Relaxed structures: Pm-3m CsAu(100) on C2/m Ga2O3(100)

2 cells of CsAu(100) on 2 of Ga2O3(100), with [01-1] along [001]; the film is strained by +2.1% and −2.5% in the plane and +0.5% along its normal. The learned potential PET-MAD placed the film on the substrate, for up to three pairs of terminations. DFT then relaxed up to 6 Å on each side of the interface, with the rest of the substrate held and the rest of the film rigid, and the same atoms of each slab alone.

The interface (12 Au, 12 Cs, 32 Ga and 48 O atoms), relaxed in r2SCAN+rVV10:
104
Lattice="0 5.807 0 -6.0793 0 0 0 0 64" pbc="T T F"
O -4.562 1.219 7.374
O -1.522 1.219 7.374
O -4.56 4.522 7.392
O -1.52 4.522 7.392
Ga -3.042 5.777 7.651
Ga -0.002 5.777 7.651
Ga -4.56 2.866 8.251
Ga -1.52 2.866 8.251
O -3.04 2.854 9.313
O 0 2.854 9.313
O -3.04 5.8 9.541
O 0 5.8 9.541
Ga -4.559 5.769 10.556
Ga -1.52 5.769 10.556
Ga -3.042 2.958 11.262
Ga -0.002 2.958 11.262
O -4.561 4.153 11.397
O -1.522 4.153 11.397
O -4.561 1.573 11.466
O -1.521 1.573 11.466
O -3.04 2.749 13.286
O 0 2.749 13.286
O -3.04 0.141 13.373
O 0 0.141 13.373
Ga -4.559 1.353 13.454
Ga -1.52 1.353 13.454
Ga -3.04 4.341 14.261
Ga 0 4.341 14.261
O -4.559 4.299 15.3
O -1.52 4.299 15.3
O -4.559 1.485 15.384
O -1.52 1.485 15.384
Ga -3.04 1.442 16.422
Ga 0 1.442 16.422
Ga -4.559 4.431 17.23
Ga -1.52 4.431 17.23
O -3.04 5.643 17.31
O 0 5.643 17.31
O -3.04 3.035 17.398
O 0 3.035 17.398
O -4.559 4.206 19.227
O -1.52 4.206 19.227
O -4.559 1.599 19.315
O -1.52 1.599 19.315
Ga -3.04 2.811 19.395
Ga 0 2.811 19.395
Ga -4.559 5.799 20.203
Ga -1.52 5.799 20.203
O -3.04 5.756 21.241
O 0 5.756 21.241
O -3.04 2.943 21.325
O 0 2.943 21.325
Ga -4.559 2.9 22.364
Ga -1.52 2.9 22.364
Ga -3.04 0.081 23.172
Ga 0 0.081 23.172
O -4.559 1.293 23.252
O -1.52 1.293 23.252
O -4.559 4.492 23.34
O -1.52 4.492 23.34
O -6.078 3.081 25.244
O -3.04 3.081 25.244
O -6.078 5.665 25.168
O -3.041 5.664 25.168
Ga -4.559 4.279 25.347
Ga -1.519 4.278 25.35
Ga -6.075 1.466 26.089
Ga -3.043 1.466 26.089
O -4.559 1.436 27.122
O -1.519 1.435 27.106
O -4.558 4.382 27.301
O -1.519 4.382 27.304
Ga -6.074 4.369 28.353
Ga -3.042 4.37 28.354
Ga -4.558 1.458 29.021
Ga -1.518 1.46 28.994
O -3.031 0.197 29.271
O -0.005 0.197 29.271
O -3.033 2.726 29.253
O -0.004 2.726 29.253
Cs -1.503 4.38 31.873
Au -4.535 4.421 33.72
Au -1.445 1.482 33.762
Cs -4.495 1.511 35.647
Cs -1.466 4.402 35.847
Au -1.459 1.504 37.858
Au -4.499 4.408 37.858
Cs -4.499 1.504 39.975
Cs -1.459 4.408 39.975
Au -1.459 1.504 42.091
Au -4.499 4.408 42.091
Cs -4.499 1.504 44.208
Cs -1.459 4.408 44.208
Au -1.459 1.504 46.324
Au -4.499 4.408 46.324
Cs -4.499 1.504 48.44
Cs -1.459 4.408 48.44
Au -1.459 1.504 50.557
Au -4.499 4.408 50.557
Cs -4.495 1.502 52.538
Cs -1.459 4.406 52.73
Au -4.507 4.398 54.622
Au -1.451 1.507 54.736
Cs -4.484 1.486 56.545

The strained slab of Pm-3m CsAu(100) alone (12 Au and 12 Cs atoms), relaxed in r2SCAN+rVV10:
24
Lattice="0 5.807 0 -6.0793 0 0 0 0 38.4" pbc="T T F"
Cs -1.443 4.41 6.914
Au -4.484 4.425 8.626
Au -1.455 1.509 8.75
Cs -4.492 1.518 10.655
Cs -1.45 4.42 10.872
Au -1.452 1.518 12.851
Au -4.492 4.421 12.851
Cs -4.492 1.518 14.967
Cs -1.452 4.421 14.967
Au -1.452 1.518 17.084
Au -4.492 4.421 17.084
Cs -4.492 1.518 19.2
Cs -1.452 4.421 19.2
Au -1.452 1.518 21.317
Au -4.492 4.421 21.317
Cs -4.492 1.518 23.433
Cs -1.452 4.421 23.433
Au -1.452 1.518 25.55
Au -4.492 4.421 25.55
Cs -4.488 1.516 27.531
Cs -1.452 4.42 27.723
Au -4.5 4.411 29.615
Au -1.444 1.52 29.729
Cs -4.477 1.499 31.538

The interface (12 Au, 12 Cs, 32 Ga and 48 O atoms), relaxed in r2SCAN+rVV10:
104
Lattice="0 5.807 0 -6.0793 0 0 0 0 61.44" pbc="T T F"
O -4.562 1.219 6.755
O -1.522 1.219 6.755
O -4.56 4.522 6.774
O -1.52 4.522 6.774
Ga -3.042 5.777 7.032
Ga -0.002 5.777 7.032
Ga -4.56 2.866 7.633
Ga -1.52 2.866 7.633
O -3.04 2.854 8.695
O 0 2.854 8.695
O -3.04 5.8 8.923
O 0 5.8 8.923
Ga -4.559 5.769 9.938
Ga -1.52 5.769 9.938
Ga -3.042 2.958 10.644
Ga -0.002 2.958 10.644
O -4.561 1.573 10.848
O -1.521 1.573 10.848
O -4.561 4.153 10.779
O -1.522 4.153 10.779
O -3.04 2.749 12.667
O 0 2.749 12.667
O -3.04 0.141 12.755
O 0 0.141 12.755
Ga -4.559 1.353 12.835
Ga -1.52 1.353 12.835
Ga -3.04 4.341 13.643
Ga 0 4.341 13.643
O -4.559 4.299 14.682
O -1.52 4.299 14.682
O -4.559 1.485 14.765
O -1.52 1.485 14.765
Ga -3.04 1.442 15.804
Ga 0 1.442 15.804
Ga -4.559 4.431 16.612
Ga -1.52 4.431 16.612
O -3.04 5.643 16.692
O 0 5.643 16.692
O -3.04 3.035 16.78
O 0 3.035 16.78
O -4.559 4.206 18.608
O -1.52 4.206 18.608
O -4.559 1.599 18.697
O -1.52 1.599 18.697
Ga -3.04 2.811 18.777
Ga 0 2.811 18.777
Ga -4.559 5.799 19.584
Ga -1.52 5.799 19.584
O -3.04 5.756 20.623
O 0 5.756 20.623
O -3.04 2.943 20.707
O 0 2.943 20.707
Ga -4.559 2.9 21.746
Ga -1.52 2.9 21.746
Ga -3.04 0.081 22.553
Ga 0 0.081 22.553
O -4.559 1.293 22.633
O -1.52 1.293 22.633
O -4.559 4.492 22.721
O -1.52 4.492 22.721
O -3.027 5.665 24.545
O -0.015 5.664 24.548
O -3.027 3.06 24.617
O -0.015 3.067 24.628
Ga -4.557 4.256 24.707
Ga -1.524 4.277 24.721
Ga -3.004 1.457 25.498
Ga -0.042 1.457 25.495
O -4.564 1.43 26.451
O -1.522 1.433 26.596
O -4.549 4.38 26.623
O -1.532 4.377 26.674
Ga -6.062 4.362 27.659
Ga -3.059 4.362 27.713
Ga -4.562 1.451 28.31
O -6.017 0.149 28.638
O -3.108 0.162 28.648
Ga -1.533 1.452 28.591
O -3.107 2.744 28.626
O -6.018 2.758 28.62
Au -1.492 1.461 31.141
Cs -0.396 4.362 31.296
Cs -4.389 1.452 32.134
Au -1.279 1.452 33.918
Au -3.865 4.354 33.947
Cs -4.085 1.451 36.07
Cs -1.045 4.354 36.07
Au -1.045 1.451 38.186
Au -4.085 4.354 38.186
Cs -4.085 1.451 40.303
Cs -1.045 4.354 40.303
Au -1.045 1.451 42.419
Au -4.085 4.354 42.419
Cs -4.085 1.451 44.535
Cs -1.045 4.354 44.535
Au -1.045 1.451 46.652
Au -4.085 4.354 46.652
Cs -4.085 1.451 48.768
Cs -1.045 4.354 48.768
Au -4.09 4.355 50.767
Au -1.046 1.447 50.91
Cs -4.086 1.45 52.919
Cs -1.05 4.346 53.008
Au -4.1 4.354 54.688

The strained slab of Pm-3m CsAu(100) alone (12 Au and 12 Cs atoms), relaxed in r2SCAN+rVV10:
24
Lattice="0 5.807 0 -6.0793 0 0 0 0 38.4" pbc="T T F"
Au -1.078 1.437 6.942
Cs -4.116 1.435 8.589
Cs -1.075 4.341 8.694
Au -4.115 4.34 10.704
Au -1.075 1.438 10.799
Cs -4.113 1.438 12.851
Cs -1.073 4.342 12.851
Au -1.073 1.438 14.967
Au -4.113 4.342 14.967
Cs -4.113 1.438 17.084
Cs -1.073 4.342 17.084
Au -1.073 1.438 19.2
Au -4.113 4.342 19.2
Cs -4.113 1.438 21.317
Cs -1.073 4.342 21.317
Au -1.073 1.438 23.433
Au -4.113 4.342 23.433
Cs -4.113 1.438 25.549
Cs -1.073 4.342 25.549
Au -4.119 4.343 27.549
Au -1.074 1.434 27.691
Cs -4.114 1.438 29.7
Cs -1.078 4.333 29.789
Au -4.128 4.342 31.469
